Relaxed crystal structures

Nb3Al2O (P4132), relaxed in r2SCAN:
{"group": "P4_132", "cell": {"a": 7.04}, "sites": [["Nb", "12d", 0.125, 0.2042, 0.4542], ["Al", "8c", 0.0709, 0.0709, 0.0709], ["O", "4a", 0.375, 0.375, 0.375]]}

Nb3Al2C (P4132), relaxed in PBEsol:
{"group": "P4_132", "cell": {"a": 7.053}, "sites": [["Nb", "12d", 0.125, 0.2055, 0.4555], ["Al", "8c", 0.0698, 0.0698, 0.0698], ["C", "4a", 0.375, 0.375, 0.375]]}
